Relaxed surfaces of TaNaS2 (P-6m2)

Miller indices refer to the conventional cell with roughly a = 3.4 Å, c = 7.2 Å. A slab's termination, or an adsorbate's site, needn't be the most stable one. Unless it was free, the lattice is the bulk crystal's, which may come from another functional.

A (0001) slab (4 Na, 8 S and 4 Ta atoms), relaxed in r2SCAN:
16
Lattice="3.3847 0 0 0 5.8625 0 0 0 29.2294" pbc="T T F"
Na 0 5.855 7.668
S 0 1.967 9.488
S 1.692 4.876 9.504
Ta 0 0.013 11.037
Ta 1.692 2.92 11.023
S 0 1.959 12.592
S 1.692 4.882 12.586
Na 0 0.001 14.61
Na 1.692 2.932 14.619
S 0 1.951 16.643
S 1.692 4.89 16.637
Ta 1.692 2.944 18.193
Ta 0 5.851 18.206
S 0 1.944 19.725
S 1.692 4.898 19.741
Na 1.692 2.924 21.561

A (0001) slab (2 Na, 4 S and 2 Ta atoms), relaxed in r2SCAN with the first 3 atoms held:
8
Lattice="3.3847 0 0 -1.6924 2.9313 0 0 0 27.203" pbc="T T F"
Ta 0 0 11.032
S 0 1.954 12.588
Na 0 0 14.615
Na 0 0 7.455
S 0 1.954 9.478
S 0 1.954 16.623
Ta 0 0 18.198
S 0 1.954 19.696
